Relaxed crystal structures

Ba7Mg (P4/mmm), relaxed in r2SCAN:
{"group": "P4/mmm", "cell": {"a": 4.366, "c": 25.784}, "sites": [["Mg", "1a", 0, 0, 0], ["Ba", "2h", 0.5, 0.5, 0.0841], ["Ba", "2g", 0, 0, 0.2256], ["Ba", "2h", 0.5, 0.5, 0.3632], ["Ba", "1b", 0, 0, 0.5]]}

Ba4MgCd3 (Im-3m), relaxed in r2SCAN:
{"group": "Im-3m", "cell": {"a": 8.535}, "sites": [["Mg", "2a", 0, 0, 0], ["Cd", "6b", 0, 0.5, 0.5], ["Ba", "8c", 0.25, 0.25, 0.25]]}

Ba4MgAg2Pb (I4/mmm), relaxed in r2SCAN:
{"group": "I4/mmm", "cell": {"a": 8.575, "c": 8.16}, "sites": [["Mg", "2a", 0, 0, 0], ["Pb", "2b", 0, 0, 0.5], ["Ag", "4c", 0, 0.5, 0], ["Ba", "8f", 0.25, 0.25, 0.25]]}

Sr2Mg (I4/mmm), relaxed in PBE:
{"group": "I4/mmm", "cell": {"a": 4.207, "c": 14.49}, "sites": [["Mg", "2a", 0, 0, 0], ["Sr", "4e", 0, 0, 0.3576]]}

Sr6MgCd (P4/mmm), relaxed in r2SCAN:
{"group": "P4/mmm", "cell": {"a": 4.167, "c": 20.98}, "sites": [["Mg", "1a", 0, 0, 0], ["Cd", "1b", 0, 0, 0.5], ["Sr", "2h", 0.5, 0.5, 0.1005], ["Sr", "2g", 0, 0, 0.2541], ["Sr", "2h", 0.5, 0.5, 0.4084]]}

Sr7Mg (P4/mmm), relaxed in r2SCAN:
{"group": "P4/mmm", "cell": {"a": 4.315, "c": 22.255}, "sites": [["Mg", "1a", 0, 0, 0], ["Sr", "2h", 0.5, 0.5, 0.0899], ["Sr", "2g", 0, 0, 0.2264], ["Sr", "2h", 0.5, 0.5, 0.3633], ["Sr", "1b", 0, 0, 0.5]]}
